Relaxed surfaces of Ag2Cd3Br8 (R-3m)

Miller indices refer to the conventional cell with roughly a = 8.1 Å, c = 21.0 Å. A slab's termination, or an adsorbate's site, needn't be the most stable one. Unless it was free, the lattice is the bulk crystal's, which may come from another functional.

A (10-14) slab (6 Ag, 24 Br and 9 Cd atoms), relaxed in r2SCAN+rVV10 with the first 15 atoms held:
39
Lattice="7.8597 0 0 0 11.3764 0 0 0 26.7129" pbc="T T F"
Br 1.993 7.58 11.304
Br 5.867 7.58 11.304
Cd 3.93 5.688 11.899
Br 1.993 3.797 12.493
Br 5.867 3.797 12.493
Ag 3.93 1.795 13.286
Br 3.93 10.256 13.327
Br 0 10.264 13.371
Cd 1.965 8.403 13.951
Cd 5.895 8.403 13.951
Br 3.93 6.543 14.531
Ag 0 3.635 14.615
Br 0 6.551 14.574
Br 1.937 1.634 15.409
Br 5.923 1.634 15.409
Br 1.772 1.853 7.201
Br 6.626 9.535 8.143
Br 2.73 9.227 8.18
Cd 0.876 11.037 8.259
Br 7.851 4.779 9.012
Br 3.987 4.788 9.216
Ag 0.183 7.597 9.281
Cd 1.996 2.971 9.689
Cd 6.025 3.042 9.933
Br 4.1 1.149 10.326
Ag 4.161 9.596 10.43
Br 0.081 1.13 10.496
Cd 7.805 11.064 16.046
Br 1.906 9.263 16.549
Br 5.939 9.219 16.647
Br 0.172 4.391 17.608
Ag 1.534 6.715 17.761
Cd 2.151 2.51 17.926
Br 4.066 4.378 17.923
Cd 5.889 2.486 17.963
Ag 3.953 9.61 18.493
Br 0.042 0.829 18.694
Br 3.976 0.859 19.108
Br 2.954 7.591 19.739

A (11-20) slab (6 Ag, 24 Br and 9 Cd atoms), relaxed in r2SCAN+rVV10:
39
Lattice="8.2248 0 0 0.7139 11.354 0 0 0 26.2459" pbc="T T F"
Br 4.231 9.227 6.496
Br 8.619 7.133 6.86
Cd 6.41 8.311 7.396
Ag 3.944 10.544 8.761
Br 2.666 4.698 8.969
Br 6.95 10.373 9.111
Br 1.38 1.01 9.263
Cd 8.568 5.872 9.291
Br 5.85 6.508 9.35
Ag 7.449 0.941 10.903
Cd 2.213 2.99 10.966
Br 7.811 3.872 11.114
Br 0.952 7.763 11.088
Cd 6.597 8.521 11.141
Br 4.766 1.868 11.175
Br 4.031 9.48 11.3
Cd 3.972 0.098 13.123
Br 1.456 1.197 13.123
Ag 5.742 3.858 13.123
Br 2.97 4.65 13.123
Br 5.925 6.767 13.123
Ag 3.006 7.433 13.123
Br 7.367 10.531 13.123
Br 4.031 9.48 14.946
Br 4.766 1.868 15.071
Br 7.811 3.872 15.132
Cd 6.597 8.521 15.104
Br 0.952 7.763 15.158
Ag 7.449 0.941 15.343
Cd 2.213 2.99 15.28
Br 5.85 6.508 16.896
Br 1.38 1.01 16.982
Cd 8.568 5.872 16.955
Br 6.95 10.373 17.135
Br 2.666 4.698 17.277
Ag 3.944 10.544 17.485
Cd 6.41 8.311 18.849
Br 8.619 7.133 19.386
Br 4.231 9.227 19.749

A (10-14) slab (6 Ag, 24 Br and 9 Cd atoms), relaxed in r2SCAN+rVV10 with the first 16 atoms held:
39
Lattice="7.8597 0 0 0 11.3764 0 0 0 26.6721" pbc="T T F"
Br 0 1.113 11.22
Br 3.93 1.12 11.263
Ag 3.93 9.581 11.304
Br 1.993 7.58 12.098
Br 5.867 7.58 12.098
Cd 3.93 5.688 12.692
Br 1.993 3.797 13.286
Br 5.867 3.797 13.286
Ag 3.93 1.795 14.08
Br 3.93 10.256 14.12
Br 0 10.264 14.164
Cd 1.965 8.403 14.744
Cd 5.895 8.403 14.744
Br 3.93 6.543 15.324
Ag 0 3.635 15.409
Br 0 6.551 15.368
Ag 0 3.633 7.826
Br 1.962 1.876 7.98
Br 5.897 1.876 7.98
Cd 0 11.351 8.761
Br 1.953 9.56 9.019
Br 5.907 9.56 9.019
Br 3.93 4.795 10.016
Br 0 4.986 10.075
Ag 0 8.004 10.132
Cd 1.972 2.939 10.597
Cd 5.888 2.939 10.597
Br 1.904 1.678 16.199
Br 5.955 1.678 16.199
Cd 0 11.065 16.904
Br 1.917 9.194 17.448
Br 5.943 9.194 17.448
Ag 0 7.261 18.005
Br 3.93 4.611 18.48
Br 0 4.574 18.619
Cd 2.087 2.685 18.715
Cd 5.772 2.685 18.715
Br 0 0.969 19.431
Br 3.93 1.159 19.892

A (21-31) slab (10 Ag, 40 Br and 15 Cd atoms), relaxed in r2SCAN+rVV10 with the first 25 atoms held:
65
Lattice="8.2248 0 0 -3.0415 17.4785 0 0 0 26.5597" pbc="T T F"
Br 1.496 0.119 11.048
Br 4.114 8.825 11.084
Cd 6.704 7.856 11.279
Br 1.069 6.887 11.473
Br 3.687 15.593 11.51
Ag -1.769 14.764 11.701
Br -0.355 3.28 12.306
Br 2.253 12.055 12.326
Cd 2.235 2.324 12.555
Cd 4.826 11.063 12.555
Br 4.824 1.368 12.805
Br -0.825 10.071 12.784
Ag 3.197 7.362 13.409
Br 5.965 6.534 13.6
Br 0.359 15.24 13.637
Cd 2.949 14.271 13.832
Br 5.538 13.302 14.026
Br 2.973 4.529 14.063
Ag 5.742 3.701 14.254
Br 1.539 0.992 14.879
Br 4.114 9.696 14.858
Cd 4.112 0 15.108
Cd -1.521 8.739 15.108
Br 3.644 16.486 15.337
Br 1.069 7.783 15.358
Br 4.809 7.785 6.38
Br -0.798 17.003 6.887
Br 1.061 6.136 7.517
Br 3.621 14.945 7.538
Cd 6.926 7.066 7.571
Cd 1.347 16.056 7.984
Br -0.04 2.533 8.361
Ag 4.248 9.411 8.378
Br 2.365 11.277 8.459
Cd 2.314 1.423 8.811
Br 5.008 0.951 8.977
Br -1.03 9.391 8.995
Br 6.054 5.637 9.727
Cd 3.146 13.483 9.784
Br 0.442 14.335 9.834
Cd 0.478 4.753 9.906
Br 2.988 3.71 10.265
Ag 0.273 11.431 10.293
Br 5.639 12.445 10.306
Ag 7.04 1.084 10.839
Ag -0.655 13.787 15.975
Br -0.453 4.133 16.244
Br 2.22 12.946 16.215
Cd 2.145 3.268 16.47
Br 4.766 2.176 16.622
Br -0.909 10.933 16.687
Ag 4.463 11.504 16.99
Br 5.912 7.206 17.296
Br 0.36 15.994 17.367
Cd 0.403 6.451 17.55
Cd 2.989 15.147 17.645
Ag 7.109 1.541 17.761
Br 5.473 14.08 17.967
Br 2.7 5.294 18.12
Ag -2.283 16.728 18.181
Br 1.378 1.752 18.676
Cd 6.556 9.348 18.821
Br 4.401 10.48 19.484
Br 3.366 16.938 19.504
Br 0.48 8.211 19.634

A (10-11) slab (4 Ag, 16 Br and 6 Cd atoms), relaxed in r2SCAN+rVV10 with the first 12 atoms held:
26
Lattice="7.8597 0 0 -3.9299 7.2252 0 0 0 25.7424" pbc="T T F"
Br 0 1.752 10.921
Br 3.93 1.733 10.961
Cd -1.965 3.613 11.501
Cd 1.965 3.613 11.501
Br 0 5.492 12.04
Br 3.93 5.473 12.08
Ag 3.93 0.689 13.662
Br 1.993 2.787 14.146
Br 5.867 2.787 14.146
Cd 3.93 4.681 14.732
Br -1.993 6.576 15.317
Br 1.993 6.576 15.317
Br 1.945 0.733 7.519
Br 5.914 0.733 7.519
Ag 3.93 6.161 8.183
Cd 0 2.375 8.3
Br -1.858 4.425 8.821
Br 1.858 4.425 8.821
Ag 0 6.692 9.187
Ag 0 1.385 15.949
Br 3.93 3.74 17.386
Br 0 3.631 17.544
Cd -1.907 5.599 17.86
Cd 1.907 5.599 17.86
Br 3.93 7.184 18.716
Br 0 6.984 19.078

A (02-21) slab (8 Ag, 32 Br and 12 Cd atoms), relaxed in r2SCAN+rVV10 with the first 18 atoms held:
52
Lattice="7.8597 0 0 -3.9299 13.9057 0 0 0 27.2708" pbc="T T F"
Ag 0 6.792 11.401
Cd 1.965 3.199 11.957
Cd 5.895 3.199 11.957
Cd 3.93 10.152 11.957
Ag 0 13.511 12.512
Br 0 4.612 13.307
Br 3.93 4.577 13.334
Br -1.993 11.557 13.355
Br 1.993 11.557 13.355
Br 1.993 1.238 13.916
Br 5.867 1.238 13.916
Br 3.93 8.218 13.936
Br 0 8.183 13.964
Ag 3.93 13.189 14.759
Cd 3.93 2.643 15.314
Cd -1.965 9.596 15.314
Cd 1.965 9.596 15.314
Ag 0 6.003 15.87
Br 1.959 2.933 6.777
Br 5.901 2.933 6.777
Br 0 9.708 6.981
Br 3.93 9.012 7.445
Cd 0 3.43 8.343
Ag 3.93 3.61 8.391
Cd -1.874 10.433 8.689
Cd 1.874 10.433 8.689
Ag 3.93 6.995 9.363
Br 3.93 11.94 9.771
Br 1.885 5.132 9.908
Br 5.975 5.132 9.908
Br 0 12.066 9.874
Br 0 1.812 10.565
Br 3.93 1.809 10.621
Br -1.968 8.661 10.732
Br 1.968 8.661 10.732
Br 1.968 4.134 16.539
Br 5.892 4.134 16.539
Br 0 10.983 16.706
Br 3.93 10.986 16.65
Br 0 0.729 17.397
Br -1.885 7.663 17.363
Br 1.885 7.663 17.363
Br 3.93 0.855 17.5
Ag 3.93 5.8 17.908
Cd 1.874 2.362 18.581
Cd 5.986 2.362 18.581
Ag 3.93 9.185 18.88
Cd 0 9.365 18.927
Br 3.93 3.783 19.825
Br 0 3.087 20.29
Br -1.959 9.862 20.494
Br 1.959 9.862 20.494

A (0001) slab (4 Ag, 16 Br and 6 Cd atoms), relaxed in r2SCAN+rVV10 with the first 10 atoms held:
26
Lattice="7.8597 0 0 -3.9299 6.8067 0 0 0 28.1684" pbc="T T F"
Br 0 0 12.239
Br 3.93 0.032 12.269
Br 1.993 3.387 12.269
Br 5.867 3.387 12.269
Ag 3.93 2.269 14.109
Ag 0 4.538 14.06
Br 0 0 15.929
Br -1.937 3.42 15.899
Br 1.937 3.42 15.899
Br 0 6.774 15.899
Ag 0 0 7.919
Br 3.93 2.269 9.053
Br 0 2.367 9.078
Br -1.88 5.623 9.078
Br 1.88 5.623 9.078
Cd 1.962 1.133 10.648
Cd 5.898 1.133 10.648
Cd 3.93 4.541 10.648
Cd 0 2.265 17.52
Cd -1.968 5.674 17.52
Cd 1.968 5.674 17.52
Br 2.05 1.183 19.09
Br 5.81 1.183 19.09
Br 3.93 4.44 19.09
Br 0 4.538 19.115
Ag 0 0 20.25

A (20-25) slab (8 Ag, 32 Br and 12 Cd atoms), relaxed in r2SCAN+rVV10 with the first 26 atoms held:
52
Lattice="7.8597 0 0 -3.9299 17.8023 0 0 0 23.1739" pbc="T T F"
Ag 0 16.375 9.823
Br 0 5.313 10.096
Br 3.93 5.31 10.14
Br -1.937 14.245 10.133
Br 1.937 14.245 10.133
Cd 1.965 3.366 10.276
Cd 5.895 3.366 10.276
Cd 0 12.267 10.276
Br 0 1.422 10.411
Br -1.937 10.29 10.418
Br 1.937 10.29 10.418
Br 3.93 1.42 10.455
Ag 0 8.159 10.728
Ag 3.93 9.643 12.446
Br 0 16.383 12.719
Br 1.993 7.513 12.756
Br 5.867 7.513 12.756
Br 3.93 16.38 12.763
Cd 3.93 5.535 12.898
Cd -1.965 14.436 12.898
Cd 1.965 14.436 12.898
Br 1.993 3.557 13.041
Br 5.867 3.557 13.041
Br 0 12.492 13.034
Br 3.93 12.489 13.078
Ag 3.93 1.427 13.351
Br 3.93 11.765 7.045
Ag 0 5.257 7.365
Br 3.93 8.035 7.44
Br 1.878 3.246 7.46
Br 5.981 3.246 7.46
Br 0 8.051 7.508
Br 0 11.761 7.464
Cd -0.001 1.192 7.701
Cd -2.087 9.945 7.725
Cd 2.087 9.945 7.725
Br -1.969 17.143 7.683
Br 1.966 17.144 7.684
Ag 3.929 15.645 8.752
Ag 0.001 2.158 14.422
Cd 1.843 7.858 15.449
Cd 6.017 7.858 15.449
Br 1.964 0.659 15.49
Br 5.899 0.659 15.491
Cd 3.931 16.611 15.473
Br 3.93 6.041 15.71
Br 0 9.767 15.734
Br 3.93 9.751 15.666
Br -2.051 14.556 15.714
Br 2.052 14.556 15.713
Ag 3.93 12.545 15.809
Br 0 6.038 16.129

A (10-17) slab (8 Ag, 32 Br and 12 Cd atoms), relaxed in r2SCAN+rVV10 with the first 22 atoms held:
52
Lattice="7.8597 0 0 -3.9299 17.3004 0 0 0 27.1632" pbc="T T F"
Br 1.993 7.222 11.268
Br 5.867 7.222 11.268
Br 0 0.732 11.949
Ag 3.93 13.125 11.866
Br 3.93 0.75 11.99
Cd 3.93 5.526 12.294
Br 0 10.32 12.638
Br 3.93 10.302 12.598
Ag 0 15.227 12.721
Br 1.993 3.829 13.32
Br 5.867 3.829 13.32
Cd -1.965 8.65 13.643
Cd 1.965 8.65 13.643
Br -1.937 13.471 13.967
Br 1.937 13.471 13.967
Ag 3.93 2.073 14.565
Br 3.93 6.98 14.648
Br 0 6.998 14.689
Cd 0 11.775 14.993
Br 0 16.551 15.297
Br 3.93 16.569 15.337
Ag 0 4.176 15.42
Br 0 14.336 6.903
Br 3.93 14.645 7.334
Ag 0 2.305 8.037
Cd -1.849 13.116 8.397
Cd 1.849 13.116 8.397
Br 2.036 0.704 8.595
Br 5.824 0.704 8.595
Br 3.93 11.293 8.857
Br 0.001 11.302 9.073
Cd 3.93 16.439 9.567
Br 3.93 4.008 9.898
Br 0 4.119 9.934
Ag 3.93 8.914 10.23
Br -1.993 14.693 10.614
Br 1.993 14.693 10.614
Cd 1.956 2.385 10.932
Cd 5.904 2.385 10.932
Br -2.054 10.172 16.009
Br 2.054 10.172 16.009
Cd -1.965 14.968 16.403
Cd 1.965 14.968 16.403
Br 1.935 2.758 16.77
Br 5.924 2.758 16.77
Ag 0 8.712 16.757
Cd 0 1.045 17.393
Br 3.93 13.226 17.373
Br 0 13.291 17.381
Br -1.946 16.721 18.642
Br 1.946 16.721 18.642
Ag 3.93 15.095 19.228

A (01-12) slab (4 Ag, 16 Br and 6 Cd atoms), relaxed in r2SCAN+rVV10 with the first 8 atoms held:
26
Lattice="7.8597 0 0 0 8.2248 0 0 0 25.7435" pbc="T T F"
Cd 0 4.826 11.848
Br 3.93 2.21 12.877
Br 0 2.253 12.867
Br 1.937 5.538 13.699
Br 5.923 5.538 13.699
Ag 3.93 7.666 13.727
Cd 1.965 2.949 14.687
Cd 5.895 2.949 14.687
Br 0 5.877 7.316
Br 2.037 1.037 7.975
Br 5.822 1.037 7.975
Ag 0 2.715 8.713
Cd 1.777 6.87 9.078
Cd 6.083 6.87 9.078
Ag 3.93 1.97 9.845
Br 1.996 4.216 10.019
Br 5.864 4.216 10.019
Br 3.93 7.389 10.707
Br 0 7.481 11.054
Ag 0 6.457 15.538
Br 1.95 0.33 15.709
Br 5.91 0.33 15.709
Br 0 3.806 16.447
Br 3.93 3.541 16.574
Cd 3.93 0.982 17.478
Br 3.93 0.026 19.713

A (01-15) slab (6 Ag, 24 Br and 9 Cd atoms), relaxed in r2SCAN+rVV10 with the first 15 atoms held:
39
Lattice="7.8597 0 0 3.9299 13.2572 0 0 0 24.966" pbc="T T F"
Cd 1.965 2.412 10.722
Cd 5.895 2.412 10.722
Br 1.993 5.175 10.938
Br 5.867 5.175 10.938
Ag 7.86 7.086 11.875
Br 3.93 9.995 12.301
Br 7.86 9.952 12.292
Cd 3.93 12.757 12.483
Br 3.93 2.304 12.674
Br 7.86 2.261 12.665
Ag 3.93 5.17 13.091
Br 5.923 7.081 14.028
Br 9.797 7.081 14.028
Cd 5.895 9.844 14.244
Cd 9.825 9.844 14.244
Br 4.203 6.877 7.143
Br 6.589 11.344 7.328
Cd 5.31 9.191 8.139
Br 10.823 10.344 8.252
Ag 4.184 12.728 8.624
Br 3.924 2.673 8.691
Br 7.872 2.326 8.779
Cd 3.949 5.303 9.099
Br 7.415 8.086 9.244
Ag 8.254 10.816 9.463
Br 9.761 12.93 10.584
Br 5.99 12.918 10.654
Br 5.99 12.596 14.312
Br 9.761 12.583 14.382
Ag 4.324 1.44 15.503
Br 3.485 4.17 15.722
Cd 7.878 6.953 15.867
Br 3.942 9.93 16.187
Br 7.853 9.583 16.275
Ag 4.184 12.785 16.343
Br 6.893 1.913 16.714
Cd 1.38 3.066 16.827
Br 2.659 0.913 17.638
Br 8.133 5.38 17.823

A (10-11) slab (6 Ag, 24 Br and 9 Cd atoms), relaxed in r2SCAN+rVV10 with the first 16 atoms held:
39
Lattice="7.8597 0 0 -3.9299 7.2252 0 0 0 32.2048" pbc="T T F"
Br 0 5.492 12.04
Br 3.93 5.473 12.08
Ag 3.93 0.689 13.662
Br 1.993 2.787 14.146
Br 5.867 2.787 14.146
Cd 3.93 4.681 14.732
Br -1.993 6.576 15.317
Br 1.993 6.576 15.317
Ag 0 1.448 15.801
Br 0 3.871 17.424
Br 3.93 3.889 17.384
Cd -1.965 5.75 17.963
Cd 1.965 5.75 17.963
Br 0 0.404 18.502
Br 3.93 0.386 18.542
Ag 0 2.827 20.125
Br 1.949 0.568 7.646
Br 5.911 0.568 7.646
Ag 3.93 5.988 8.28
Cd 0 2.172 8.474
Br -1.842 4.263 8.831
Br 1.842 4.263 8.831
Ag 0 6.587 9.302
Br 3.93 1.741 10.996
Br 0 1.668 11.132
Cd -1.956 3.609 11.507
Cd 1.956 3.609 11.507
Br -1.953 4.905 20.604
Br 1.953 4.905 20.604
Cd 0 6.743 21.193
Br 2.01 1.473 21.777
Br 5.85 1.473 21.777
Ag 3.93 3.489 22.456
Br 0 5.86 23.858
Br 3.93 5.762 24.004
Cd 1.907 0.505 24.312
Cd 5.953 0.505 24.312
Br 3.93 2.085 25.191
Br 0 1.893 25.527

A (0001) slab with H added as an adsorbate (4 Ag, 16 Br, 6 Cd and 1 H atoms, net moment 1 μB), relaxed in RPBE with the first 21 atoms held:
27
Lattice="8.2922 0 0 -4.1461 7.1813 0 0 0 28.9266" pbc="T T F"
Br 2.265 1.308 7.937
Br 6.027 1.308 7.937
Br 4.146 4.566 7.937
Ag 0 0 8.109
Br 0 4.788 8.074
Cd 4.146 0 9.627
Cd -2.073 3.591 9.627
Cd 2.073 3.591 9.627
Br 4.146 2.394 11.17
Br 0 2.496 11.284
Br -1.985 5.933 11.284
Br 1.985 5.933 11.284
Ag 0 4.788 13.123
Ag 0 0 13.303
Br 0 2.292 15.143
Br -2.162 6.036 15.143
Br 2.162 6.036 15.143
Br 4.146 2.394 15.256
Cd 2.073 1.197 16.8
Cd 6.219 1.197 16.8
Cd 4.146 4.788 16.8
Br 8.292 0 18.357
Br 4.145 0.213 18.485
Br 2.257 3.484 18.485
Br 6.041 3.488 18.48
Ag 0.003 4.79 19.16
H 0.056 4.822 20.832

A (0001) slab with H added as an adsorbate (4 Ag, 16 Br, 6 Cd and 1 H atoms), relaxed in RPBE with the first 21 atoms held:
27
Lattice="8.2922 0 0 -4.1461 7.1813 0 0 0 28.9266" pbc="T T F"
Br 2.265 1.308 7.937
Br 6.027 1.308 7.937
Br 4.146 4.566 7.937
Ag 0 0 8.109
Br 0 4.788 8.074
Cd 4.146 0 9.627
Cd -2.073 3.591 9.627
Cd 2.073 3.591 9.627
Br 4.146 2.394 11.17
Br 0 2.496 11.284
Br -1.985 5.933 11.284
Br 1.985 5.933 11.284
Ag 0 4.788 13.123
Ag 0 0 13.303
Br 0 2.292 15.143
Br -2.162 6.036 15.143
Br 2.162 6.036 15.143
Br 4.146 2.394 15.256
Cd 2.073 1.197 16.8
Cd 6.219 1.197 16.8
Cd 4.146 4.788 16.8
Br 4.147 0.005 18.443
Br 0 0.069 18.353
Br 2.396 3.503 18.555
Br 5.893 3.502 18.555
Ag -0.001 4.65 19.236
H 0.004 3.317 20.169

A (0001) slab with H added as an adsorbate (4 Ag, 16 Br, 6 Cd and 1 H atoms), relaxed in RPBE with the first 21 atoms held:
27
Lattice="8.2922 0 0 -4.1461 7.1813 0 0 0 28.9266" pbc="T T F"
Br 2.265 1.308 7.937
Br 6.027 1.308 7.937
Br 4.146 4.566 7.937
Ag 0 0 8.109
Br 0 4.788 8.074
Cd 4.146 0 9.627
Cd -2.073 3.591 9.627
Cd 2.073 3.591 9.627
Br 4.146 2.394 11.17
Br 0 2.496 11.284
Br -1.985 5.933 11.284
Br 1.985 5.933 11.284
Ag 0 4.788 13.123
Ag 0 0 13.303
Br 0 2.292 15.143
Br -2.162 6.036 15.143
Br 2.162 6.036 15.143
Br 4.146 2.394 15.256
Cd 2.073 1.197 16.8
Cd 6.219 1.197 16.8
Cd 4.146 4.788 16.8
Ag -0.278 4.948 17.029
H 0.998 4.208 18.066
Br 8.284 0.004 18.369
Br 4.133 0.166 18.44
Br 6.067 3.519 18.44
Br 2.306 3.456 18.756

A (0001) slab with H added as an adsorbate (4 Ag, 16 Br, 6 Cd and 1 H atoms), relaxed in RPBE with the first 21 atoms held:
27
Lattice="8.2922 0 0 -4.1461 7.1813 0 0 0 28.9266" pbc="T T F"
Br 2.265 1.308 7.937
Br 6.027 1.308 7.937
Br 4.146 4.566 7.937
Ag 0 0 8.109
Br 0 4.788 8.074
Cd 4.146 0 9.627
Cd -2.073 3.591 9.627
Cd 2.073 3.591 9.627
Br 4.146 2.394 11.17
Br 0 2.496 11.284
Br -1.985 5.933 11.284
Br 1.985 5.933 11.284
Ag 0 4.788 13.123
Ag 0 0 13.303
Br 0 2.292 15.143
Br -2.162 6.036 15.143
Br 2.162 6.036 15.143
Br 4.146 2.394 15.256
Cd 2.073 1.197 16.8
Cd 6.219 1.197 16.8
Cd 4.146 4.788 16.8
H 5.343 4.195 18.197
Br -0.048 0.103 18.421
Br 4.163 0.163 18.476
Br 2.351 3.299 18.648
Ag 0.222 4.778 18.567
Br 6.438 3.115 19.014

A (0001) slab with H added as an adsorbate (4 Ag, 16 Br, 6 Cd and 1 H atoms, net moment 0.5 μB), relaxed in RPBE with the first 21 atoms held:
27
Lattice="8.2922 0 0 -4.1461 7.1813 0 0 0 28.9266" pbc="T T F"
Br 2.265 1.308 7.937
Br 6.027 1.308 7.937
Br 4.146 4.566 7.937
Ag 0 0 8.109
Br 0 4.788 8.074
Cd 4.146 0 9.627
Cd -2.073 3.591 9.627
Cd 2.073 3.591 9.627
Br 4.146 2.394 11.17
Br 0 2.496 11.284
Br -1.985 5.933 11.284
Br 1.985 5.933 11.284
Ag 0 4.788 13.123
Ag 0 0 13.303
Br 0 2.292 15.143
Br -2.162 6.036 15.143
Br 2.162 6.036 15.143
Br 4.146 2.394 15.256
Cd 2.073 1.197 16.8
Cd 6.219 1.197 16.8
Cd 4.146 4.788 16.8
Br 4.176 0.326 18.531
Br -1.877 3.41 18.482
Ag 0.35 4.729 18.639
Br 2.936 4.741 19.14
H 4.069 6.411 21.329
Br 0.572 0.148 22.223

A (0001) slab (4 Ag, 16 Br and 6 Cd atoms), relaxed in RPBE with the first 21 atoms held:
26
Lattice="8.2922 0 0 -4.1461 7.1813 0 0 0 28.9266" pbc="T T F"
Br 2.265 1.308 7.937
Br 6.027 1.308 7.937
Br 4.146 4.566 7.937
Ag 0 0 8.109
Br 0 4.788 8.074
Cd 4.146 0 9.627
Cd -2.073 3.591 9.627
Cd 2.073 3.591 9.627
Br 4.146 2.394 11.17
Br 0 2.496 11.284
Br -1.985 5.933 11.284
Br 1.985 5.933 11.284
Ag 0 4.788 13.123
Ag 0 0 13.303
Br 0 2.292 15.143
Br -2.162 6.036 15.143
Br 2.162 6.036 15.143
Br 4.146 2.394 15.256
Cd 2.073 1.197 16.8
Cd 6.219 1.197 16.8
Cd 4.146 4.788 16.8
Ag 0 4.788 18.329
Br 0 0 18.353
Br 4.146 0.223 18.49
Br 2.266 3.479 18.49
Br 6.027 3.48 18.49
